Relaxed surfaces of LiSiBO4 (R3)

Miller indices refer to the conventional cell with roughly a = 12.8 Å, c = 8.5 Å. A slab's termination, or an adsorbate's site, needn't be the most stable one. Unless it was free, the lattice is the bulk crystal's, which may come from another functional.

A (10-11) slab (12 B, 12 Li, 48 O and 12 Si atoms), relaxed in r2SCAN with the first 40 atoms held:
84
Lattice="7.8214 0 0 -2.4121 7.4401 0 0 0 28.3564" pbc="T T F"
B 5.103 0.581 11.373
O 3.863 1.377 11.479
O -0.668 7.194 11.512
Si 2.187 5.184 11.625
O 3.533 4.325 11.881
O 5.905 4.493 11.868
O 2.453 6.725 12.04
O 6.219 1.313 12.053
Si 2.532 0.94 12.315
O 1.527 2.219 12.427
O 1.004 4.567 12.552
B 4.714 4.357 12.731
Li -0.61 5.592 12.705
B 1.033 3.305 13.31
Si 6.156 2.122 13.472
O 4.849 3.097 13.49
O 4.638 5.505 13.69
O 2.954 0.518 13.82
O -0.335 2.997 13.766
Li 3.096 6.769 13.829
Li 3.417 2.363 14.523
O 1.877 3.464 14.515
O -0.772 6.078 14.593
O 6.02 1.021 14.667
O 1.622 6.088 14.852
B 0.413 6.928 14.867
Si 5.522 5.727 15.046
Si 1.845 4.672 15.616
Li -0.661 3.378 15.73
O 5.528 4.354 15.927
B 6.463 0.646 16.033
O 4.991 6.953 15.961
O 2.717 0.187 16.167
O 4.042 2.489 16.309
O 3.229 4.719 16.453
O 0.612 4.448 16.64
O 7.161 1.759 16.713
B 4.388 3.842 16.716
O 5.291 0.235 16.824
Si 3.875 1.02 16.964
Li 0.178 0.155 6.658
O 1.495 1.357 7.031
O 4.251 6.842 7.76
O 3.984 1.986 8.04
Si 2.398 1.557 8.272
O 6.359 1.97 8.285
B 5.138 2.486 8.555
Si 6.685 0.458 8.906
Li 1.785 6.704 8.945
O 2.534 0.222 9.235
O 1.96 2.807 9.333
O 5.076 3.54 9.497
O -1.268 5.781 9.631
O 0.226 0.556 9.818
B 1.108 3.745 9.781
O 5.437 0.301 9.994
B -1.012 7.143 10.008
O 1.681 5.001 10.074
O -0.176 3.474 10.154
Si 6.257 4.377 10.28
Li 3.587 2.972 10.518
Li 0.034 1.749 11.196
Li -1.253 7.015 17.139
Li 2.993 5.945 17.796
O 4.704 3.874 18.133
B 0.303 4.695 18.08
O -0.969 5.457 18.203
Si -0.178 1.889 18.285
O 1.143 0.956 18.515
O 3.483 1.197 18.53
O 0.127 3.383 18.714
O 1.366 5.506 18.702
Si 5.515 4.987 19.035
O 4.563 6.365 18.998
B 2.345 0.687 19.137
O 6.502 1.251 19.318
B 3.801 7.349 19.59
Li 4.961 2.591 19.698
Si 1.294 6.153 20.246
O 0.066 7.317 20.189
O 2.694 7.064 20.304
O 5.69 4.28 20.429
Li -0.598 4.378 21.426
O 1.005 5.151 21.387

A (11-20) slab (12 B, 12 Li, 48 O and 12 Si atoms), relaxed in r2SCAN with the first 39 atoms held:
84
Lattice="7.8214 0 0 2.9973 7.8323 0 0 0 27.0967" pbc="T T F"
B 0.448 0.572 11.084
Si 1.26 3.252 11.136
Li 2.487 5.838 11.127
O 4.264 0.615 11.356
O 2.644 3.988 11.537
O 3.939 7.082 11.543
O 6.901 0.797 11.586
O 1.292 1.68 11.583
O 4.942 3.349 11.57
O 6.275 5.832 11.76
O 7.849 4.005 11.865
O 8.631 6.287 12.116
Si 5.571 0.087 12.175
Li 6.575 2.668 12.296
B 3.803 3.751 12.42
B 7.515 5.323 12.381
Li 2.832 1.107 12.524
Si 4.944 6.313 12.572
O 4.156 5.006 13.157
O 3.457 2.692 13.356
O 5.434 0.523 13.741
O 5.366 7.371 13.722
O 7.277 5.208 13.834
O 6.576 2.652 14.19
Li 7.92 6.752 14.738
B 5.877 1.487 14.778
Si 7.011 4.045 14.926
Si 3.29 2.475 14.951
Li 4.214 5.178 15.147
B 5.237 7.718 15.15
O 2.131 1.359 15.239
O 4.706 1.944 15.544
O 2.908 3.887 15.641
O 6.818 0.829 15.704
O 9.462 5.969 15.739
O 4.052 7.038 15.728
O 8.358 3.81 15.791
O 5.828 4.507 15.939
O 6.446 7.264 15.856
Li 10.76 7.79 6.603
O 9.218 6.858 6.941
O 1.545 1.26 7.372
O 4.153 6.592 7.965
Li 2.469 2.638 8.149
Si 8.792 6.52 8.394
Si 1.553 0.266 8.588
O 7.618 5.28 8.641
B 3.563 5.693 8.799
B 7.646 4.011 9.15
O 2.269 5.78 9.204
O 4.373 4.716 9.337
O 8.28 7.708 9.345
O 4.115 2.066 9.356
O 6.501 3.326 9.439
O 5.927 7.825 9.418
O 8.857 3.419 9.513
O 0.399 0.578 9.665
B 4.17 0.619 9.848
Li 6.159 6.011 9.797
Si 4.953 3.311 9.943
Li 8.372 1.986 16.172
B 9.529 4.538 16.235
Si 10.353 7.218 16.221
B 5.853 4.519 17.449
Li 4.895 2.109 17.495
Si 6.643 7.151 17.474
O 1.811 4.533 17.642
O 5.028 0.072 17.921
O 6.395 3.23 17.92
O 4.46 4.686 17.879
O 10.335 7.3 17.875
O 6.622 5.644 17.963
O 0.865 1.914 18.125
O 2.452 0.178 18.239
B 2.16 1.535 18.318
B 6.303 0.195 18.437
O 3.183 2.44 18.493
Si 3.08 4.139 18.554
Si 7.408 2.563 19.031
Li 3.998 6.375 19.068
O 6.552 1.151 19.354
O 2.961 4.857 19.955
O 7.898 3.336 20.276
Li 9.174 4.463 20.723

A (01-12) slab (18 B, 18 Li, 72 O and 18 Si atoms), relaxed in r2SCAN with the first 46 atoms held:
126
Lattice="7.8214 0 0 0 12.6522 0 0 0 25.5477" pbc="T T F"
O 7.403 4.293 10.685
O 7.487 8.411 10.654
O 7.153 0.514 10.946
Li 3.417 7.473 10.964
Li 7.211 11.176 11.118
O 2.453 12.489 11.148
O 2.717 4.758 11.215
B 2.691 1.29 11.263
B 6.463 5.219 11.343
O 1.877 8.414 11.537
O 1.451 1.911 11.772
Li 5.484 2.544 11.779
Li 1.194 3.805 11.814
O 5.291 4.453 11.8
O 4.638 10.584 11.909
O 3.807 1.555 12.227
Si 0.12 1.099 12.253
Si 3.875 5.046 12.332
O 7.161 5.807 12.508
O 4.042 6.641 12.548
Li 7.16 7.7 12.524
Li 3.096 11.585 12.693
O 6.936 2.127 13.022
O 7.049 10.595 12.978
Si 1.845 8.861 13.108
O 5.528 8.427 13.205
Si 5.522 10.058 13.179
O 1.622 10.467 13.204
O 0.542 12.601 13.311
B 4.388 7.577 13.607
O 1.121 4.206 13.666
O 3.493 4.356 13.744
B 0.413 11.173 13.658
O 3.229 8.46 13.845
Si 3.744 1.495 13.859
Si 7.596 5.071 13.901
O 0.612 8.132 13.861
B 6.443 2.586 14.344
O 3.608 12.582 14.295
O 2.437 2.315 14.388
B 2.302 3.786 14.405
O 6.414 4.058 14.364
O 5.075 2.085 14.57
O 4.991 10.619 14.602
Li 1.005 1.147 14.88
O 4.741 6.84 14.862
Li 4.231 0.317 6.888
O 5.388 6.366 6.857
Li 7.414 5.888 7.007
O 1.181 6.957 7.215
O 4.868 11.269 7.331
O 3.863 1.869 7.627
B 5.044 7.395 7.561
O 3.747 7.978 7.698
Li 0.139 8.514 7.734
O 7.583 10.654 7.766
Li 3.668 9.864 7.918
O 7.06 4.369 7.99
Li 5.287 4.854 7.967
Si 2.315 7.26 8.275
O 6.096 8.065 8.348
Si 6.071 11.219 8.322
B 0.322 11.812 8.278
O 7.02 0.002 8.542
Li 1.876 1.991 8.486
O 1.612 12.071 8.594
Si 4.21 2.407 9.078
O 1.684 4.078 9.101
O 1.609 8.505 9.144
O 0.094 2.144 9.239
Si 0.076 3.839 9.203
O 4.071 4.038 9.229
O 2.918 6.172 9.316
B 6.904 1.308 9.713
O 5.607 1.846 9.744
B 2.83 4.748 9.697
O 3.507 10.525 9.738
O 5.854 10.716 9.831
O 3.014 1.792 9.992
Si 6.137 7.818 9.984
Si 2.184 11.383 10.028
O 6.006 6.285 10.409
B 1.044 8.892 10.422
O 0.97 10.402 10.447
O 4.821 8.658 10.491
B 4.684 10.103 10.512
Li 4.761 4.886 14.931
O 0.053 6.152 15.053
B 0.328 7.548 15.235
O 0.364 11.099 15.152
B 4.084 11.572 15.204
O 7.198 2.026 15.566
Li 3.033 8.751 15.697
Li 6.604 10.026 15.731
O 2.965 10.777 15.738
O 2.209 4.204 15.802
O 6.902 8.165 15.758
Si 5.581 7.345 16.207
O 1.399 7.923 16.218
Si 1.582 11.459 16.19
O 4.781 12.31 16.221
O 1.783 0.407 16.311
Li 4.578 1.56 16.405
O 4.617 4.014 16.622
O 4.784 8.611 16.965
Si 3.035 3.843 17.141
O 5.864 5.973 17.094
B 1.831 1.465 17.196
Si 7.043 2.116 17.211
B 5.741 4.591 17.161
O 3.001 2.133 17.251
O 6.793 11.011 17.508
O 6.664 3.667 17.635
Si 5.484 11.917 17.591
O 1.26 11.071 17.712
O 0.696 1.855 17.837
B 4.023 9.46 17.827
O 6.014 0.9 17.852
Si 1.411 8.067 17.896
B 0.118 10.365 17.93
O 2.806 8.984 18.148
O 4.455 10.756 18.233
O 0.13 9.092 18.279
O 2.831 4.416 18.548
O 1.257 6.849 18.809
Li 1.681 5.333 19.44

A (3-1-21) slab (18 B, 18 Li, 72 O and 18 Si atoms), relaxed in r2SCAN with the first 46 atoms held:
126
Lattice="7.8214 0 0 -0.5852 13.3433 0 0 0 25.009" pbc="T T F"
B 0.448 6.721 10.466
O 1.292 5.509 10.552
O 4.156 1.834 10.743
B 3.803 3.289 10.797
O 7.118 9.846 10.903
O 4.543 10.505 10.894
O 0.027 3.329 11.406
O 4.942 4.046 11.355
B 0.468 10.611 11.361
O 4.781 12.827 11.367
B 7.515 1.923 11.577
B 4.129 7.236 11.551
O 2.948 8.086 11.57
O 2.644 3.498 11.687
Si 1.26 4.337 11.692
O 5.32 8.089 11.739
Si 5.702 9.659 11.678
O 0.419 7.402 11.771
O 0.025 11.952 11.818
Si 4.944 0.961 11.878
O 0.81 1.201 12.267
O 6.275 1.769 12.365
Si 1.602 8.29 12.444
O 1.167 9.865 12.431
O 4.052 6.21 12.64
Si 4.937 4.842 12.779
Li 6.626 7.187 12.786
Li 2.487 2.064 12.926
Si 0.162 13.078 12.989
O 3.939 0.772 13.148
O 1.037 5.014 13.151
O 6.464 5.273 13.156
O 5.869 10.225 13.184
Li 5.244 12.014 13.166
O 1.492 12.732 13.845
O 4.406 3.856 13.947
Li 2.511 5.994 13.892
B -0.172 4.949 13.988
O 1.868 7.783 13.957
O 6.676 13.001 13.961
Li 6.018 2.63 14.053
Li 1.166 10.748 14.106
B 2.86 13.169 14.179
O 3.704 11.956 14.266
O 6.568 8.282 14.457
B 6.215 9.736 14.51
Li 1.634 5.542 6.627
O 1.997 7.236 6.893
O 4.406 3.559 7.1
O 7.293 11.531 7.322
O 1.731 3.964 7.38
B 0.603 10.746 7.5
O 0.586 9.404 7.677
O 4.975 10.449 7.738
O 1.799 11.418 7.663
O 6.098 0.181 7.904
O 0.558 1.417 7.853
B 5.391 3.973 7.931
O 2.902 1.61 8.049
Si 3.006 3.327 7.967
Si 5.868 11.822 8.034
Si 1.759 8.19 8.078
B 4.536 9.195 8.202
O 5.56 5.305 8.262
B 1.734 1.005 8.366
O 6.278 2.99 8.452
O 5.471 8.164 8.472
O 3.196 9.023 8.494
Si 6.948 1.5 8.586
Li 4.292 0.83 9.04
Si 5.49 6.624 9.244
Li 7.285 8.84 9.225
Si 2.034 11.893 9.193
O 1.173 13.291 9.297
O 3.59 12.207 9.439
O 3.531 3.697 9.456
O 1.025 7.72 9.458
O 5.993 11.844 9.632
O 6.889 6.44 10.046
O 7.214 1.295 10.187
O 4.246 6.61 10.237
O 1.429 10.809 10.229
Li 6.599 4.299 10.292
B 4.716 11.839 10.344
Li -0.46 12.929 10.327
Li 2.952 9.506 10.379
O 7.54 3.622 14.598
O 2.303 2.924 14.693
O -0.055 5.961 15.029
B 3.466 3.729 15.098
O 2.455 9.795 15.137
O 7.349 10.557 15.053
B 7.1 0.375 15.237
O 5.848 1.149 15.234
B 2.098 8.357 15.306
O 0.418 1.23 15.425
O 5.068 9.92 15.447
Si 3.71 10.757 15.375
Si 0.858 2.822 15.48
O 3.076 5.059 15.523
Si 7.425 7.402 15.564
O 3.373 0.352 15.66
O 3.155 7.625 15.968
O 0.859 8.28 16.083
O 4.202 2.971 16.185
Si 4.66 1.416 16.312
Li 4.866 8.219 16.288
B 2.379 12.517 16.444
O 6.444 12.725 16.37
Si -0.395 11.397 16.478
O 1.11 12.188 16.574
Si 3.019 6.148 16.76
O 3.423 11.645 16.761
O 6.439 7.31 16.903
O 0.897 3.077 17.044
Li 0.351 1.354 17.375
O 4.503 6.046 17.483
B 5.895 6.087 17.458
Li 5.046 3.986 17.665
Li 5.035 12.554 17.693
O 4.923 0.915 17.767
Li 0.582 4.751 17.775
O 1.841 6.054 17.763
Li 0.069 8.857 17.789
O 7.145 10.536 17.752
O 6.575 5.069 17.896
